Relaxed structures: P4/mmm MnGa(001) on F-43m ZnSe(100)

4 cells of MnGa(001) on 2 of ZnSe(100), with [010] along [001]; the film is strained by +2.0% and +2.0% in the plane and −2.2% along its normal. The learned potential PET-MAD placed the film on the substrate, for up to three pairs of terminations. DFT then relaxed up to 6 Å on each side of the interface, with the rest of the substrate held and the rest of the film rigid, and the same atoms of each slab alone.

The interface (16 Ga, 16 Mn, 14 Se and 14 Zn atoms), relaxed in r2SCAN+rVV10:
60
Lattice="3.9914 3.9914 0 -3.9914 3.9914 0 0 0 44.8" pbc="T T F"
Zn 1.99 2.002 6.884
Se -0.246 1.996 7.008
Se 0.238 5.988 7.003
Zn -0.005 3.993 8.471
Zn 3.988 3.991 8.47
Se -2 4.002 9.9
Se 1.991 3.98 9.899
Zn -1.996 1.996 11.311
Zn 1.996 1.996 11.311
Se 0 1.996 12.722
Se 0 5.987 12.722
Zn 0 0 14.133
Zn 0 3.991 14.133
Se -1.996 3.991 15.544
Se 1.996 3.991 15.544
Zn -1.996 1.996 16.956
Zn 1.996 1.996 16.956
Se 0 1.996 18.367
Se 0 5.987 18.367
Zn 0 0 19.784
Zn 0 3.991 19.784
Se -1.996 3.772 21.187
Se 1.997 4.21 21.188
Zn -1.99 5.986 21.974
Se 0.109 1.995 23.761
Zn -1.99 3.762 23.803
Zn 2.002 4.218 23.803
Se -0.102 5.986 23.759
Mn -3.982 3.989 25.637
Mn 0.009 3.989 25.637
Mn -1.985 5.985 25.617
Mn -1.98 1.994 25.754
Ga 0.034 1.993 27.442
Ga -1.985 4.008 27.418
Ga 2.006 3.97 27.418
Ga -0.008 5.984 27.44
Mn -1.983 1.993 29.2
Mn -3.98 3.988 29.212
Mn 0.012 3.989 29.212
Mn -1.983 5.985 29.212
Ga 0.012 1.993 30.979
Ga -1.983 3.989 30.979
Ga 2.008 3.989 30.979
Ga 0.012 5.984 30.979
Mn -1.983 1.993 32.759
Mn -3.979 3.989 32.759
Mn 0.012 3.989 32.759
Mn -1.983 5.984 32.759
Ga 0.012 1.993 34.539
Ga -1.983 3.989 34.539
Ga 2.008 3.989 34.539
Ga 0.012 5.984 34.539
Mn -1.983 1.993 36.319
Mn -3.979 3.989 36.319
Mn 0.012 3.989 36.319
Mn -1.983 5.984 36.319
Ga 0.012 1.993 38.099
Ga -1.983 3.989 38.099
Ga 2.008 3.989 38.099
Ga 0.012 5.984 38.099

The strained slab of P4/mmm MnGa(001) alone (16 Ga and 16 Mn atoms), relaxed in r2SCAN+rVV10:
32
Lattice="3.9914 3.9914 0 -3.9914 3.9914 0 0 0 25.6" pbc="T T F"
Mn -1.977 1.989 6.638
Mn -3.973 3.985 6.638
Mn 0.019 3.985 6.638
Mn -1.977 5.981 6.638
Ga 0.019 1.989 8.378
Ga -1.977 3.985 8.378
Ga 2.015 3.985 8.378
Ga 0.019 5.981 8.378
Mn -1.977 1.989 10.144
Mn -3.973 3.985 10.144
Mn 0.019 3.985 10.144
Mn -1.977 5.981 10.144
Ga 0.019 1.989 11.91
Ga -1.977 3.985 11.91
Ga 2.015 3.985 11.91
Ga 0.019 5.981 11.91
Mn -1.977 1.989 13.69
Mn -3.973 3.985 13.69
Mn 0.019 3.985 13.69
Mn -1.977 5.981 13.69
Ga 0.019 1.989 15.47
Ga -1.977 3.985 15.47
Ga 2.015 3.985 15.47
Ga 0.019 5.981 15.47
Mn -1.977 1.989 17.25
Mn -3.973 3.985 17.25
Mn 0.019 3.985 17.25
Mn -1.977 5.981 17.25
Ga 0.019 1.989 19.03
Ga -1.977 3.985 19.03
Ga 2.015 3.985 19.03
Ga 0.019 5.981 19.03

The interface (16 Ga, 16 Mn, 14 Se and 14 Zn atoms), relaxed in r2SCAN+rVV10:
60
Lattice="3.9914 3.9914 0 -3.9914 3.9914 0 0 0 48" pbc="T T F"
Se -0.01 1.993 7.308
Zn -0.003 0.492 9.034
Zn 0 3.499 9.03
Se -1.997 3.993 10.351
Se 1.991 3.994 10.354
Zn -1.974 5.989 11.781
Zn 1.976 5.99 11.783
Se 0 1.996 13.188
Se 0 5.987 13.188
Zn 0 0 14.599
Zn 0 3.991 14.599
Se -1.996 3.991 16.01
Se 1.996 3.991 16.01
Zn -1.996 1.996 17.421
Zn 1.996 1.996 17.421
Se 0 1.996 18.832
Se 0 5.987 18.832
Zn 0 0 20.244
Zn 0 3.991 20.244
Se -1.995 4.075 21.621
Se 1.996 4.008 21.674
Zn -1.993 2.093 22.978
Zn 1.998 2.007 23.128
Se -0.075 2.06 24.469
Se 0.08 6.051 24.469
Zn 0.485 3.99 25.953
Zn 3.515 3.991 25.953
Se -1.991 5.068 26.782
Mn 2.002 3.249 28.104
Mn 0.011 1.171 28.309
Mn 0.002 5.163 28.308
Mn -1.988 3.194 28.377
Ga 0.054 3.192 30.019
Ga 2.002 5.168 29.986
Ga -0.04 7.183 30.019
Ga -1.989 5.239 30.085
Mn 0.001 1.216 31.797
Mn -1.988 3.209 31.786
Mn 2.003 3.223 31.838
Mn 0.013 5.207 31.797
Ga 0.007 3.216 33.571
Ga -1.989 5.212 33.571
Ga 2.003 5.212 33.571
Ga 0.007 7.207 33.571
Mn 0.007 1.22 35.351
Mn -1.989 3.216 35.351
Mn 2.003 3.216 35.351
Mn 0.007 5.212 35.351
Ga 0.007 3.216 37.131
Ga -1.989 5.212 37.131
Ga 2.003 5.212 37.131
Ga 0.007 7.207 37.131
Mn 0.007 1.22 38.911
Mn -1.989 3.216 38.911
Mn 2.003 3.216 38.911
Mn 0.007 5.212 38.911
Ga 0.007 3.216 40.691
Ga -1.989 5.212 40.691
Ga 2.003 5.212 40.691
Ga 0.007 7.207 40.691
